Relaxed crystal structures

Ba2Ge (Pnma), relaxed in HSE06:
{"group": "Pnma", "cell": {"a": 8.504, "b": 5.466, "c": 10.153}, "sites": [["Ba", "4c", 0.0167, 0.25, 0.1717], ["Ba", "4c", 0.1479, 0.25, 0.5841], ["Ge", "4c", 0.2498, 0.25, 0.902]]}

CaMgGe (Pnma), relaxed in HSE06:
{"group": "Pnma", "cell": {"a": 7.516, "b": 4.455, "c": 8.353}, "sites": [["Ca", "4c", 0.0198, 0.25, 0.1806], ["Mg", "4c", 0.1432, 0.25, 0.5632], ["Ge", "4c", 0.2696, 0.25, 0.8846]]}

BaMgGe (Pnma), relaxed in HSE06:
{"group": "Pnma", "cell": {"a": 8.222, "b": 4.805, "c": 8.645}, "sites": [["Ba", "4c", 0.0127, 0.25, 0.1829], ["Mg", "4c", 0.1421, 0.25, 0.5663], ["Ge", "4c", 0.2952, 0.25, 0.8931]]}

ZrPtGe (Pnma), relaxed in HSE06:
{"group": "Pnma", "cell": {"a": 6.694, "b": 3.972, "c": 7.668}, "sites": [["Zr", "4c", 0.027, 0.25, 0.1833], ["Pt", "4c", 0.1435, 0.25, 0.5629], ["Ge", "4c", 0.2535, 0.25, 0.8786]]}

NaLaGe (Pnma), relaxed in HSE06:
{"group": "Pnma", "cell": {"a": 7.748, "b": 4.57, "c": 9.259}, "sites": [["La", "4c", 0.0495, 0.25, 0.1777], ["Na", "4c", 0.1313, 0.25, 0.5518], ["Ge", "4c", 0.2257, 0.25, 0.8696]]}

LiLaGe (Pnma), relaxed in HSE06:
{"group": "Pnma", "cell": {"a": 7.717, "b": 4.565, "c": 7.892}, "sites": [["La", "4c", 0.0059, 0.25, 0.2253], ["Li", "4c", 0.1915, 0.25, 0.5811], ["Ge", "4c", 0.272, 0.25, 0.9119]]}

RaBaGe (Pnma), relaxed in HSE06:
{"group": "Pnma", "cell": {"a": 8.516, "b": 5.56, "c": 10.502}, "sites": [["Ba", "4c", 0.0133, 0.25, 0.1665], ["Ra", "4c", 0.1459, 0.25, 0.5844], ["Ge", "4c", 0.2377, 0.25, 0.9024]]}

CaZnGe (Pnma), relaxed in HSE06:
{"group": "Pnma", "cell": {"a": 7.374, "b": 4.376, "c": 7.707}, "sites": [["Ca", "4c", 0.0058, 0.25, 0.2005], ["Zn", "4c", 0.1672, 0.25, 0.5774], ["Ge", "4c", 0.2856, 0.25, 0.9023]]}

LiYGe (Pnma), no spin, relaxed in HSE06:
{"group": "Pnma", "cell": {"a": 7.146, "b": 4.333, "c": 7.74}, "sites": [["Y", "4c", 0.0085, 0.25, 0.2106], ["Li", "4c", 0.1687, 0.25, 0.5734], ["Ge", "4c", 0.265, 0.25, 0.9043]]}

Ca2Ge (Pnma), relaxed in HSE06:
{"group": "Pnma", "cell": {"a": 7.702, "b": 4.849, "c": 9.063}, "sites": [["Ca", "4c", 0.0192, 0.25, 0.1764], ["Ca", "4c", 0.153, 0.25, 0.5744], ["Ge", "4c", 0.254, 0.25, 0.8952]]}
